Relaxed structures from a DFT study of Sb on Al's site in YAl3N4 (Cm)

They can include metastable forms and reference structures, such as a clean host or a free molecule. Learned potentials proposed many of the starting structures, and made any amorphous part.

A periodic cell (Al53N72SbY18), relaxed in r2SCAN:
144
Lattice="-6.4205 -3.2708 -10.0826 -5.9223 -11.4476 0.0128 -11.8446 6.5415 0.0256" pbc="T T T"
Y -18.223 -6.521 -10.051
Y -18.186 -3.265 -10.053
Y -12.207 -4.904 -9.999
Y -6.419 -3.267 -10.02
Y -12.212 -1.634 -10.015
Y -18.206 0.013 -10.035
N -9.635 -5.094 -8.792
N -9.639 -1.444 -8.817
N -12.212 -13.075 -8.652
N -12.206 -9.834 -8.723
N -18.119 -8.161 -8.711
N -12.245 -6.605 -8.724
N -18.1 -4.89 -8.693
N -12.097 -3.264 -8.651
N -18.113 -1.631 -8.695
N -12.249 0.06 -8.728
N -15.459 -9.77 -8.608
N -21.379 -8.176 -8.57
N -9.518 -8.23 -8.593
N -15.457 -6.527 -8.588
N -21.361 -4.92 -8.576
N -15.425 -3.254 -8.583
N -15.463 0.01 -8.592
N -18.139 1.636 -8.64
Al -10.498 -9.835 -7.984
Al -16.411 -8.156 -7.97
Al -10.533 -6.617 -8.014
Al -22.317 -6.533 -7.968
Al -16.39 -4.889 -7.955
Al -16.401 -1.635 -7.957
Al -10.534 0.073 -8.017
Al -16.4 1.633 -7.98
Al -10.295 -3.268 -7.936
Al -7.943 -4.966 -7.786
Al -7.947 -1.569 -7.795
Al -13.697 -9.81 -7.619
Al -19.587 -8.17 -7.593
Al -13.704 -6.553 -7.61
Al -19.584 -4.901 -7.591
Al -13.617 -3.262 -7.591
Al -19.603 -1.646 -7.594
Al -13.698 0.019 -7.61
N -8.448 -3.265 -7.246
N -7.65 -6.52 -6.654
N -13.585 -11.471 -6.642
N -13.571 -8.189 -6.617
N -19.452 -6.536 -6.61
N -13.563 -4.917 -6.627
N -19.47 -3.272 -6.596
N -13.566 -1.609 -6.612
N -13.543 1.652 -6.615
N -11.071 -9.816 -6.12
N -16.959 -8.173 -6.1
N -11.067 -6.548 -6.134
N -16.962 -4.897 -6.091
N -16.983 -1.632 -6.094
N -5.041 -1.576 -6.102
N -11.042 0.004 -6.128
N -16.894 1.582 -6.079
N -11.114 -3.267 -6.048
Al -11.969 -11.417 -5.598
Al -11.954 -8.173 -5.605
Al -6.04 -6.57 -5.609
Al -17.834 -6.538 -5.588
Al -11.951 -4.902 -5.597
Al -17.86 -3.274 -5.572
Al -11.946 -1.631 -5.588
Al -11.917 1.636 -5.607
Sb -6.124 -3.267 -5.463
Y -9.122 -3.254 -5.12
Y -9.139 -9.804 -5.03
Y -15.041 -8.184 -4.989
Y -20.88 -6.544 -4.951
Y -9.147 -6.514 -5.043
Y -15.037 -4.904 -5.002
Y -15.055 -1.644 -4.998
Y -9.123 -0.013 -5.006
Y -14.972 1.617 -4.962
N -8.928 -11.427 -3.678
N -8.953 -8.151 -3.71
N -14.889 -6.537 -3.655
N -8.936 -4.864 -3.709
N -8.906 -1.67 -3.677
N -8.931 1.623 -3.662
N -12.221 -8.168 -3.571
N -6.275 -6.521 -3.568
N -14.876 -3.275 -3.647
N -14.855 -0.026 -3.637
N -6.284 -0.012 -3.578
N -12.191 1.62 -3.557
N -14.847 3.255 -3.632
N -18.129 -6.541 -3.54
N -12.214 -4.913 -3.541
N -18.12 -3.256 -3.537
N -12.192 -1.634 -3.53
N -6.187 -3.285 -3.269
Al -7.25 -8.156 -2.962
Al -13.18 -6.535 -2.927
Al -19.076 -4.888 -2.897
Al -7.276 -4.921 -2.888
Al -13.166 -3.274 -2.919
Al -7.242 -1.617 -2.851
Al -13.147 -0.024 -2.904
Al -7.228 1.637 -2.915
Al -13.129 3.252 -2.913
Al -10.453 -8.157 -2.606
Al -10.421 -4.883 -2.581
Al -10.405 -1.648 -2.569
Al -4.51 0.005 -2.602
Al -10.417 1.622 -2.56
Al -16.362 -6.54 -2.539
Al -16.363 -3.273 -2.54
Al -4.419 -3.283 -2.468
Al -16.337 -0.004 -2.532
N -10.335 -9.794 -1.657
N -10.319 -6.533 -1.613
N -10.294 -3.264 -1.571
N -16.23 -1.639 -1.554
N -4.362 -1.605 -1.612
N -10.267 -0.01 -1.583
N -10.304 3.257 -1.58
N -16.272 -4.907 -1.54
N -4.332 -4.94 -1.545
N -7.802 -8.142 -1.113
N -13.761 -6.535 -1.057
N -7.847 -4.911 -1.054
N -1.89 0.021 -1.076
N -13.703 3.246 -1.062
N -13.739 -3.283 -1.044
N -7.767 -1.62 -1.002
N -13.7 -0.026 -1.032
N -7.758 1.641 -1.036
Al -8.729 -9.76 -0.631
Al -8.724 -6.539 -0.561
Al -2.776 -1.654 -0.602
Al -8.681 3.26 -0.552
Al -14.643 -4.905 -0.54
Al -8.688 -3.253 -0.524
Al -14.615 -1.643 -0.533
Al -8.66 0.011 -0.523
Al -14.588 1.604 -0.501
Y -5.899 -8.2 0.013
Y -11.827 -6.51 -0.004
Y -5.907 -4.936 -0.008

A periodic cell (Al53N72SbY18, charge -2), relaxed in r2SCAN:
144
Lattice="-6.4205 -3.2708 -10.0826 -5.9223 -11.4476 0.0128 -11.8446 6.5415 0.0256" pbc="T T T"
Y -18.256 -6.526 -10.053
Y -12.217 -4.89 -10.016
Y -6.41 -3.264 -10.049
Y -12.195 -1.641 -10.005
Y -18.158 -0.015 -10.042
N -12.242 -9.785 -8.768
N -9.632 -5.086 -8.785
N -9.649 -1.439 -8.83
N -12.229 -13.029 -8.747
N -18.148 -8.159 -8.703
N -12.256 -6.589 -8.734
N -21.362 -4.873 -8.662
N -18.127 -4.905 -8.689
N -18.131 -1.661 -8.695
N -15.453 -0.038 -8.659
N -12.258 0.057 -8.721
N -18.139 1.622 -8.698
N -15.5 -9.768 -8.609
N -21.398 -8.173 -8.593
N -9.532 -8.22 -8.609
N -15.48 -6.527 -8.574
N -15.441 -3.267 -8.573
N -12.089 -3.268 -8.637
Al -10.533 -9.8 -8.019
Al -16.44 -8.155 -7.96
Al -10.536 -6.6 -8.026
Al -22.338 -6.453 -8.022
Al -16.42 -4.903 -7.953
Al -16.421 -1.666 -7.958
Al -10.539 0.067 -8.007
Al -16.404 1.567 -8.012
Al -10.259 -3.269 -7.92
Al -7.909 -4.964 -7.796
Al -7.919 -1.556 -7.82
Al -13.724 -9.774 -7.649
Al -19.626 -8.173 -7.589
Al -13.71 -6.53 -7.615
Al -19.627 -4.919 -7.598
Al -13.623 -3.259 -7.598
Al -19.635 -1.668 -7.61
Al -13.711 0.014 -7.606
N -8.4 -3.253 -7.29
N -13.632 -11.427 -6.683
N -7.688 -6.551 -6.681
N -13.609 -8.155 -6.624
N -19.49 -6.548 -6.593
N -13.546 -4.896 -6.623
N -19.509 -3.297 -6.603
N -13.551 -1.622 -6.612
N -13.571 1.646 -6.602
N -10.921 -12.718 -6.264
N -11.118 -9.716 -6.161
N -16.841 1.279 -6.228
N -16.984 -8.182 -6.096
N -11.077 -6.517 -6.144
N -16.982 -4.933 -6.093
N -17.009 -1.732 -6.104
N -11.049 0.007 -6.122
N -11.013 -3.253 -6.019
Al -11.987 -11.349 -5.683
Al -11.979 -8.123 -5.62
Al -17.87 -6.554 -5.572
Al -11.917 -4.862 -5.596
Al -17.892 -3.322 -5.576
Al -11.918 -1.646 -5.582
Al -17.898 -0.101 -5.646
Al -11.943 1.629 -5.595
Sb -5.757 -3.278 -5.348
Y -9.201 -9.858 -5.062
Y -9.154 -6.528 -5.051
Y -8.909 -3.265 -5.132
Y -15.065 -8.187 -4.987
Y -15.043 -4.89 -5.024
Y -15.077 -1.593 -5.03
Y -9.124 -0.03 -5.013
Y -15.062 1.705 -4.966
Y -15.074 4.829 -4.976
N -8.94 -11.468 -3.698
N -8.975 -8.191 -3.742
N -14.874 -6.522 -3.677
N -8.967 -4.882 -3.709
N -14.883 -3.244 -3.686
N -8.924 -1.676 -3.67
N -14.862 0.018 -3.665
N -8.919 1.61 -3.675
N -12.229 -8.161 -3.58
N -6.301 -6.537 -3.564
N -6.288 -0.019 -3.579
N -12.15 1.617 -3.552
N -18.088 -6.54 -3.529
N -12.22 -4.895 -3.547
N -18.135 -3.278 -3.544
N -12.199 -1.623 -3.534
N -14.761 3.266 -3.519
Al -7.275 -8.172 -2.987
N -6.315 -3.305 -2.961
Al -13.173 -6.525 -2.938
Al -19.095 -4.915 -2.918
Al -13.179 -3.257 -2.939
Al -13.158 0.005 -2.932
Al -7.216 1.617 -2.928
Al -13.083 3.257 -2.879
Al -7.326 -4.92 -2.846
Al -7.274 -1.646 -2.803
Al -10.462 -8.172 -2.619
Al -16.344 -6.53 -2.552
Al -10.44 -4.878 -2.588
Al -16.367 -3.269 -2.569
Al -10.419 -1.654 -2.577
Al -16.342 0.007 -2.557
Al -4.51 -0.013 -2.608
Al -10.405 1.612 -2.572
Al -4.447 -3.283 -2.473
N -10.341 -9.805 -1.665
N -10.351 -6.549 -1.623
N -16.255 -4.897 -1.565
N -10.318 -3.264 -1.56
N -16.227 -1.637 -1.596
N -4.343 -1.598 -1.593
N -10.272 -0.006 -1.578
N -10.277 3.258 -1.613
N -4.312 -4.958 -1.542
N -7.835 -8.147 -1.134
N -13.756 -6.532 -1.07
N -13.75 -3.277 -1.07
N -13.693 -0.02 -1.064
N -1.887 0.019 -1.09
N -7.921 -4.941 -1.012
N -7.814 -1.602 -0.952
N -7.74 1.628 -1.046
N -13.659 3.243 -1.003
Al -8.729 -9.773 -0.641
Al -8.763 -6.556 -0.551
Al -2.758 -1.662 -0.593
Al -14.622 -1.627 -0.566
Al -8.664 3.246 -0.573
Al -14.648 -4.903 -0.546
Al -8.717 -3.253 -0.508
Al -8.675 0.02 -0.506
Al -14.579 1.609 -0.507
Y -5.934 -4.884 -0.067
Y -5.913 -8.151 -0.048
Y -11.838 -6.513 0.007
Y -11.784 -0.014 0.021

A periodic cell (Al53N72SbY18, charge -1, atomic moments summing to 0.7 μB), relaxed in r2SCAN:
144
Lattice="-6.4205 -3.2708 -10.0826 -5.9223 -11.4476 0.0128 -11.8446 6.5415 0.0256" pbc="T T T"
Y -18.236 -6.53 -10.045
Y -12.21 -4.895 -9.991
Y -18.193 -3.281 -10.05
Y -6.41 -3.268 -10.027
Y -12.198 -1.643 -9.999
Y -18.181 -0.011 -10.035
N -9.623 -5.087 -8.772
N -9.634 -1.445 -8.807
N -12.212 -13.05 -8.699
N -12.22 -9.813 -8.733
N -18.129 -8.163 -8.696
N -12.242 -6.596 -8.715
N -18.109 -4.904 -8.682
N -18.117 -1.654 -8.689
N -12.247 0.055 -8.715
N -18.131 1.62 -8.669
N -15.475 -9.769 -8.601
N -21.385 -8.178 -8.572
N -9.521 -8.225 -8.594
N -15.462 -6.529 -8.571
N -21.354 -4.894 -8.618
N -15.425 -3.267 -8.57
N -12.083 -3.265 -8.627
N -15.448 -0.025 -8.621
Al -10.509 -9.816 -7.994
Al -16.421 -8.157 -7.954
Al -10.525 -6.606 -8.007
Al -22.32 -6.486 -7.993
Al -16.406 -1.661 -7.952
Al -10.53 0.068 -8.002
Al -16.394 1.584 -7.994
Al -16.401 -4.901 -7.944
Al -10.264 -3.269 -7.915
Al -7.911 -4.969 -7.78
Al -7.918 -1.563 -7.795
Al -13.708 -9.791 -7.625
Al -19.604 -8.176 -7.582
Al -13.701 -6.541 -7.601
Al -19.602 -4.914 -7.586
Al -13.614 -3.262 -7.583
Al -19.614 -1.663 -7.595
Al -13.698 0.011 -7.596
N -8.401 -3.261 -7.258
N -13.607 -11.445 -6.653
N -7.666 -6.545 -6.66
N -13.587 -8.171 -6.611
N -19.47 -6.546 -6.591
N -13.545 -4.906 -6.614
N -19.488 -3.29 -6.592
N -13.55 -1.62 -6.6
N -13.554 1.645 -6.597
N -10.929 -12.819 -6.19
N -16.854 1.377 -6.166
N -11.089 -9.754 -6.133
N -16.968 -8.181 -6.088
N -11.065 -6.53 -6.127
N -16.968 -4.922 -6.082
N -16.991 -1.699 -6.093
N -11.043 0.005 -6.115
N -11.042 -3.26 -6.016
Al -11.975 -11.369 -5.635
Al -11.961 -8.144 -5.605
Al -17.851 -6.55 -5.57
Al -11.923 -4.88 -5.585
Al -17.873 -3.307 -5.566
Al -11.922 -1.642 -5.573
Al -17.887 -0.083 -5.61
Al -11.927 1.631 -5.59
Sb -5.886 -3.273 -5.389
Y -8.993 -3.261 -5.119
Y -9.166 -9.835 -5.036
Y -15.049 -8.186 -4.98
Y -9.145 -6.524 -5.037
Y -15.034 -4.895 -5.005
Y -15.062 -1.618 -5.007
Y -9.121 -0.022 -5
Y -15.019 1.662 -4.957
Y -15.018 4.865 -4.963
N -8.933 -11.455 -3.68
N -8.96 -8.175 -3.717
N -14.877 -6.529 -3.659
N -8.946 -4.875 -3.698
N -14.876 -3.258 -3.66
N -8.911 -1.673 -3.663
N -8.922 1.617 -3.661
N -12.222 -8.164 -3.566
N -6.285 -6.533 -3.56
N -14.856 0.001 -3.646
N -6.282 -0.014 -3.572
N -14.813 3.26 -3.558
N -18.108 -6.546 -3.524
N -12.214 -4.904 -3.534
N -18.127 -3.273 -3.532
N -12.193 -1.627 -3.523
N -12.17 1.62 -3.543
N -6.253 -3.295 -3.099
Al -7.259 -8.168 -2.965
Al -13.173 -6.531 -2.923
Al -19.084 -4.906 -2.898
Al -7.296 -4.923 -2.857
Al -13.169 -3.265 -2.922
Al -13.151 -0.007 -2.91
Al -7.218 1.626 -2.912
Al -13.111 3.254 -2.886
Al -7.253 -1.631 -2.817
Al -10.453 -8.165 -2.603
Al -10.428 -4.88 -2.578
Al -10.409 -1.651 -2.565
Al -4.507 -0.005 -2.594
Al -10.408 1.616 -2.558
Al -16.35 -6.538 -2.539
Al -16.362 -3.274 -2.548
Al -16.337 0 -2.538
Al -4.432 -3.285 -2.443
N -10.334 -9.8 -1.65
N -10.332 -6.54 -1.609
N -10.301 -3.264 -1.557
N -16.224 -1.64 -1.57
N -4.353 -1.599 -1.585
N -10.266 -0.008 -1.572
N -10.285 3.256 -1.589
N -4.323 -4.954 -1.529
N -16.259 -4.905 -1.546
N -7.817 -8.148 -1.114
N -13.755 -6.537 -1.054
N -13.741 -3.28 -1.05
N -1.887 0.018 -1.073
N -7.879 -4.927 -1.024
N -7.785 -1.614 -0.967
N -13.694 -0.022 -1.041
N -7.743 1.632 -1.032
N -13.682 3.244 -1.024
Al -8.726 -9.769 -0.623
Al -2.766 -1.657 -0.583
Al -8.669 3.248 -0.553
Al -8.739 -6.548 -0.548
Al -14.64 -4.905 -0.536
Al -8.699 -3.255 -0.506
Al -14.615 -1.634 -0.544
Al -8.662 0.012 -0.508
Al -14.582 1.605 -0.494
Y -5.902 -8.171 -0.012
Y -11.827 -6.514 0.012
Y -5.917 -4.912 -0.02

A periodic cell (Al53N72SbY18, charge +1, atomic moments summing to 0.7 μB), relaxed in r2SCAN:
144
Lattice="-6.4205 -3.2708 -10.0826 -5.9223 -11.4476 0.0128 -11.8446 6.5415 0.0256" pbc="T T T"
Y -18.238 -3.275 -10.047
N -12.184 -13.059 -8.737
N -12.191 -9.81 -8.723
N -18.115 -8.181 -8.718
N -12.201 -6.547 -8.723
N -18.111 -4.911 -8.706
N -12.199 -3.274 -8.728
N -18.122 -1.626 -8.707
N -12.205 0 -8.735
N -18.112 1.62 -8.725
N -15.456 -9.823 -8.589
N -21.369 -8.177 -8.618
N -9.513 -8.179 -8.595
N -15.456 -6.543 -8.587
N -21.35 -4.895 -8.611
N -9.538 -4.921 -8.627
N -15.461 -3.26 -8.594
N -9.55 -1.619 -8.647
N -15.439 -0.009 -8.63
Al -16.374 1.611 -8.058
Al -10.485 -9.808 -7.99
Al -16.415 -8.179 -7.974
Al -10.503 -6.554 -7.987
Al -22.291 -6.513 -8.044
Al -16.411 -4.908 -7.966
Al -10.498 -3.27 -7.998
Al -16.415 -1.635 -7.973
Al -10.511 0.01 -7.991
Al -7.801 -4.967 -7.717
Al -7.807 -1.57 -7.729
Al -13.683 -9.805 -7.624
Al -19.591 -8.179 -7.611
Al -13.687 -6.543 -7.619
Al -19.59 -4.902 -7.604
Al -13.685 -3.27 -7.623
Al -19.6 -1.641 -7.598
Al -13.679 -0.006 -7.627
N -7.742 -3.266 -6.826
N -13.556 -11.455 -6.637
N -13.555 -8.178 -6.634
N -19.475 -6.546 -6.626
N -7.633 -6.531 -6.638
N -13.56 -4.905 -6.64
N -19.476 -3.273 -6.611
N -13.563 -1.634 -6.636
N -13.553 1.633 -6.642
N -5.062 -1.553 -6.203
N -16.911 1.556 -6.178
N -11.05 -9.804 -6.118
N -16.977 -8.18 -6.109
N -11.054 -6.538 -6.121
N -16.979 -4.908 -6.101
N -11.063 -3.269 -6.126
N -16.978 -1.64 -6.101
N -11.056 -0.004 -6.123
Al -11.956 -11.394 -5.599
Al -11.945 -8.169 -5.607
Al -17.856 -6.546 -5.601
Al -11.952 -4.909 -5.612
Al -17.863 -3.28 -5.586
Sb -6.064 -3.267 -5.592
Al -11.952 -1.632 -5.61
Al -17.878 -0.05 -5.577
Al -11.936 1.635 -5.616
Y -9.158 -3.271 -5.051
Y -9.123 -9.802 -5.023
Y -15.049 -8.183 -5.024
Y -20.92 -6.529 -4.979
Y -9.136 -6.527 -5.024
Y -15.048 -4.91 -5.024
Y -15.046 -1.64 -5.014
Y -9.132 -0.014 -5.03
Y -14.998 1.626 -4.997
N -8.97 -11.437 -3.674
N -8.976 -8.161 -3.684
N -14.904 -6.547 -3.682
N -8.976 -4.882 -3.68
N -14.896 -3.275 -3.677
N -8.973 -1.66 -3.683
N -14.89 -0.003 -3.663
N -8.979 1.622 -3.694
N -14.93 3.27 -3.653
N -12.235 -8.182 -3.573
N -18.174 -6.543 -3.559
N -6.308 -6.52 -3.564
N -12.23 -4.909 -3.572
N -18.154 -3.262 -3.55
N -12.226 -1.639 -3.57
N -6.311 -0.019 -3.574
N -12.248 1.637 -3.576
N -6.319 -3.273 -3.086
Al -7.275 -8.172 -2.943
Al -13.197 -6.544 -2.948
Al -19.107 -4.894 -2.912
Al -13.19 -3.275 -2.943
Al -13.18 -0.009 -2.926
Al -7.276 1.634 -2.95
Al -13.198 3.269 -2.926
Al -7.321 -4.929 -2.846
Al -7.318 -1.613 -2.848
Al -10.471 -8.173 -2.583
Al -16.39 -6.545 -2.58
Al -10.469 -4.903 -2.567
Al -16.381 -3.27 -2.574
Al -10.464 -1.639 -2.57
Al -4.532 0.001 -2.579
Al -10.468 1.632 -2.592
Al -16.365 0.004 -2.548
Al -4.471 -3.273 -2.449
N -10.342 -9.806 -1.605
N -10.353 -6.545 -1.593
N -16.27 -4.91 -1.597
N -10.347 -3.27 -1.582
N -16.248 -1.64 -1.589
N -4.378 -1.598 -1.557
N -10.346 0.007 -1.6
N -10.339 3.267 -1.614
N -4.371 -4.943 -1.543
N -7.842 -8.172 -1.077
N -13.77 -6.544 -1.084
N -13.763 -3.276 -1.078
N -13.733 -0.009 -1.06
N -1.897 0.015 -1.081
N -7.838 1.634 -1.085
N -13.77 3.271 -1.06
N -7.89 -4.933 -1.015
N -7.884 -1.609 -1.015
Al -8.73 -9.804 -0.583
Al -14.648 -4.908 -0.589
Al -14.634 -1.634 -0.568
Al -2.788 -1.614 -0.556
Al -8.723 3.266 -0.592
Al -8.755 -6.558 -0.535
Al -8.749 -3.27 -0.526
Al -8.744 0.02 -0.541
Al -14.625 1.612 -0.509
Y -5.904 -8.156 -0.015
Y -11.853 -6.542 0.013
Y -17.741 -4.899 0.034
Y -5.928 -4.901 0.011
Y -11.847 -3.271 0.025
Y -5.92 -1.643 0.012
Y -5.909 1.633 0.003
Y -11.826 3.257 -0.003

A periodic cell (Al26N36SbY9, charge -1, atomic moments summing to 0.6 μB), relaxed in r2SCAN:
72
Lattice="0 -9.8123 0 9.1326 0 5.0285 -8.6343 -4.9061 5.0669" pbc="T T T"
N 0.166 -8.102 1.207
N 0.168 -1.747 1.212
N 0.152 -4.925 1.287
Al 1.873 -8.114 1.946
Al 1.876 -1.738 1.946
Al 1.861 -4.922 2.031
Al -1.335 -8.124 2.296
Al -1.335 -1.72 2.296
Al -1.341 -4.923 2.397
N -1.236 -9.828 3.085
N 4.654 -8.209 3.425
N -1.235 -6.553 3.397
N 4.688 -4.922 3.445
N -1.236 -3.293 3.396
N 4.658 -1.637 3.427
N 1.333 -7.959 3.753
N 1.335 -1.888 3.751
N 1.269 -4.923 3.912
N -4.521 -9.827 4.01
N 7.063 -6.615 4.034
N -4.558 -6.535 3.969
N -4.562 -3.309 3.971
N 7.066 -3.231 4.035
N 7.194 -0.015 3.97
Al 0.377 -6.502 4.41
Al 0.378 -3.341 4.406
Al -5.414 -11.473 4.52
Sb 0.48 -9.829 4.461
Al -5.416 -8.182 4.521
Al 6.255 -8.225 4.493
Al -5.482 -4.925 4.461
Al 6.269 -4.923 4.502
Al 6.259 -1.621 4.491
Y 3.149 -11.414 5.047
Y -2.536 -9.826 4.976
Y 3.149 -8.244 5.046
Y -8.606 -4.929 5.05
Y 3.177 -4.921 5.023
Y -2.661 -6.575 5.078
Y -2.66 -3.271 5.075
N -2.541 -11.415 6.401
N -2.54 -8.243 6.403
N 3.368 -6.568 6.354
N -2.568 -4.921 6.419
N 3.368 -3.277 6.355
N -5.751 -11.44 6.496
N 3.404 -9.826 6.465
N -5.745 -8.224 6.493
N 6.001 -8.185 6.487
N 0.102 -6.584 6.537
N -5.835 -4.926 6.469
N 6.012 -4.92 6.504
N 0.099 -3.26 6.535
N 5.997 -1.659 6.486
Al 5.065 -6.557 7.118
Al 5.064 -3.285 7.119
Al 5.104 -9.827 7.154
Al -0.866 -4.923 7.173
Al -0.908 -11.425 7.291
Al -0.906 -8.234 7.291
Al -4.028 -11.449 7.519
N 0.114 -9.83 7.489
Al -4.027 -8.208 7.518
Al 1.927 -6.565 7.508
Al -4.088 -4.924 7.498
Al 1.924 -3.279 7.504
Al 1.984 -9.829 7.673
N 2.165 -11.528 8.539
N 2.165 -8.13 8.538
N 2.032 -4.921 8.462
Y 0.476 -11.39 9.92
Y 0.483 -8.264 9.921

A periodic cell (Al26N36SbY9, charge +2), relaxed in HSE06:
72
Lattice="0 -9.8123 0 9.1326 0 5.0285 -8.6343 -4.9061 5.0669" pbc="T T T"
N 0.144 -4.908 1.333
N 0.143 -8.184 1.366
N 0.144 -1.632 1.364
Al 1.884 -8.168 2.015
Al 1.885 -1.644 2.012
Al 1.85 -4.906 2.072
Al -1.383 -8.12 2.397
Al -1.341 -4.909 2.437
Al -1.381 -1.695 2.399
N -1.283 -9.813 3.42
N 4.726 -8.177 3.406
N -1.218 -6.545 3.439
N 4.71 -4.907 3.421
N -1.219 -3.273 3.438
N 4.726 -1.638 3.406
N -4.702 -9.811 3.927
N 1.329 -1.678 3.947
N 1.323 -8.136 3.951
N -4.64 -6.538 3.964
N 1.293 -4.904 3.952
N -4.64 -3.271 3.965
Al 6.337 -8.181 4.427
Al 6.321 -4.906 4.449
Al 6.336 -1.628 4.429
Al -5.542 -11.468 4.468
Sb 0.395 -9.817 4.506
Al -5.542 -8.155 4.467
Al 0.369 -6.48 4.484
Al -5.53 -4.905 4.455
Al 0.368 -3.329 4.484
Y -2.821 -9.815 5.048
Y 3.29 -8.154 5.044
Y -2.719 -6.538 5.048
Y 3.225 -4.907 5.037
Y -2.718 -3.273 5.047
Y 3.289 -1.661 5.043
Y -8.63 -11.454 5.068
Y -8.629 -8.174 5.068
Y -8.627 -4.908 5.068
N 3.343 -9.814 6.34
N -2.564 -11.434 6.372
N -2.564 -8.192 6.372
N 3.354 -6.535 6.384
N -2.557 -4.907 6.383
N 3.355 -3.28 6.384
N -5.814 -11.447 6.514
N 0.107 -9.809 6.545
N -5.813 -8.178 6.513
N 6.006 -8.177 6.485
N 0.099 -6.543 6.49
N -5.818 -4.905 6.518
N 6.027 -4.906 6.493
N 0.099 -3.27 6.491
N 6.008 -1.635 6.486
Al 5.045 -9.812 7.105
Al 5.053 -6.522 7.132
Al -0.862 -4.906 7.133
Al 5.054 -3.289 7.132
Al -0.894 -11.501 7.155
Al -0.895 -8.121 7.158
Al -4.034 -11.446 7.504
Al -4.034 -8.181 7.505
Al 1.872 -6.537 7.489
Al -4.029 -4.907 7.496
Al 1.873 -3.278 7.489
Al 1.979 -9.814 7.562
N 1.981 -11.46 8.479
N 1.981 -8.168 8.479
N 1.98 -4.908 8.477
N -1.417 -11.447 9.002
N -1.418 -8.175 9.005
N -1.409 -4.905 9.002

A periodic cell (Al26N36SbY9, charge +1, net moment 1 μB), relaxed in HSE06:
72
Lattice="0 -9.8123 0 9.1326 0 5.0285 -8.6343 -4.9061 5.0669" pbc="T T T"
N 0.148 -8.158 1.315
N 0.148 -4.908 1.321
N 0.147 -1.658 1.316
Al 1.884 -8.154 1.995
Al 1.883 -1.657 1.994
Al 1.855 -4.905 2.058
Al -1.396 -8.12 2.337
Al -1.395 -1.699 2.338
Al -1.337 -4.909 2.428
N -1.331 -9.815 3.236
N 4.7 -8.185 3.403
N -1.22 -6.555 3.418
N 4.703 -4.908 3.432
N -1.22 -3.264 3.418
N 4.701 -1.631 3.403
N 1.338 -8.121 3.88
N 1.279 -4.904 3.937
N 1.338 -1.686 3.88
N -4.647 -9.81 3.952
N 7.167 -6.564 3.982
N -4.606 -6.53 3.965
N -4.606 -3.279 3.965
N 7.168 -3.245 3.982
Al 6.304 -8.19 4.443
Al 6.305 -1.62 4.443
Al -5.498 -11.469 4.491
Sb 0.33 -9.81 4.468
Al -5.498 -8.153 4.491
Al 0.379 -6.504 4.455
Al -5.512 -4.905 4.455
Al 6.303 -4.905 4.475
Al 0.379 -3.305 4.455
Y -2.735 -9.812 5.016
Y 3.259 -8.168 5.048
Y 3.204 -4.908 5.029
Y 3.26 -1.647 5.047
Y -2.691 -6.547 5.055
Y -2.692 -3.267 5.055
N -2.558 -11.421 6.378
N 3.324 -9.815 6.373
N -2.558 -8.204 6.378
N 3.35 -6.534 6.373
N -2.556 -4.907 6.386
N 3.349 -3.281 6.373
N -5.794 -11.44 6.513
N -5.795 -8.184 6.511
N 5.974 -8.17 6.463
N 0.098 -6.555 6.501
N -5.822 -4.906 6.49
N 6.021 -4.905 6.502
N 0.098 -3.255 6.501
N 5.974 -1.643 6.463
N 0.105 -9.811 6.977
Al 5.044 -9.812 7.115
Al 5.049 -6.524 7.124
Al -0.858 -4.905 7.138
Al 5.048 -3.288 7.124
Al -0.901 -11.466 7.214
Al -0.901 -8.156 7.213
Al -4.033 -11.442 7.505
Al -4.033 -8.187 7.505
Al 1.884 -6.544 7.496
Al -4.046 -4.908 7.486
Al 1.884 -3.273 7.497
Al 1.955 -9.815 7.614
N 2.048 -11.486 8.516
N 2.048 -8.144 8.516
N 1.998 -4.909 8.471
N -1.42 -4.904 9.008
Y 0.499 -11.435 10.054
Y 0.5 -8.192 10.054
Y 0.512 -4.907 10.081

A periodic cell (Al26N36SbY9), relaxed in HSE06:
72
Lattice="0 -9.8123 0 9.1326 0 5.0285 -8.6343 -4.9061 5.0669" pbc="T T T"
Y -0.023 -9.811 0.09
N 0.134 -4.907 1.319
N 0.141 -8.161 1.424
N 0.139 -1.653 1.422
Al 1.888 -8.163 2.096
Al 1.84 -4.904 2.063
Al 1.884 -1.645 2.095
Al -1.52 -8.114 2.282
Al -1.521 -1.701 2.281
Al -1.338 -4.907 2.449
N -2.028 -9.813 2.799
N 4.716 -8.168 3.343
N 4.715 -1.644 3.345
N -1.231 -6.571 3.424
N 4.726 -4.906 3.43
N -1.231 -3.243 3.423
N 1.239 -4.902 3.927
N -4.694 -9.812 4.039
N 1.446 -8.115 4.017
N -4.621 -6.524 3.971
N -4.622 -3.288 3.97
N 1.434 -1.683 4.016
Al 6.319 -8.144 4.373
Al 6.318 -1.668 4.374
Al -5.505 -11.465 4.515
Al -5.506 -8.162 4.514
Al 0.388 -6.528 4.467
Al -5.539 -4.907 4.486
Al 6.332 -4.906 4.459
Al 0.386 -3.279 4.468
Sb 0.371 -9.803 4.628
Y -2.673 -9.814 4.92
Y 3.17 -4.91 4.985
Y -2.699 -13.074 5.054
Y -8.614 -11.467 5.07
Y -8.614 -8.158 5.071
Y 3.42 -8.172 5.138
Y -2.698 -6.55 5.055
Y 3.412 -1.649 5.132
N 5.89 -8 6.286
N 5.89 -1.815 6.287
N -2.521 -11.397 6.352
N -2.522 -8.229 6.353
N 3.302 -6.476 6.396
N -2.547 -4.907 6.376
N 3.3 -3.343 6.393
N -5.816 -11.446 6.544
N 3.467 -9.819 6.463
N -5.819 -8.176 6.543
N 0.095 -6.548 6.505
N -5.836 -4.905 6.522
N 6.032 -4.907 6.501
N 0.094 -3.265 6.505
N 0.269 -9.814 6.772
Al 5.018 -6.472 7.106
Al -0.857 -4.907 7.145
Al 5.017 -3.342 7.104
Al -0.846 -11.448 7.169
Al 5.274 -9.816 7.164
Al -0.847 -8.177 7.169
Al -4.018 -11.421 7.472
Al -4.019 -8.203 7.472
Al 1.857 -6.525 7.519
Al -4.047 -4.906 7.468
Al 1.857 -3.292 7.52
Al 2.05 -9.816 7.637
N 2.033 -11.496 8.534
N 2.032 -8.136 8.532
N 1.945 -4.909 8.543
N -1.397 -11.436 8.993
N -1.397 -8.187 8.992
N -1.414 -4.906 9.009
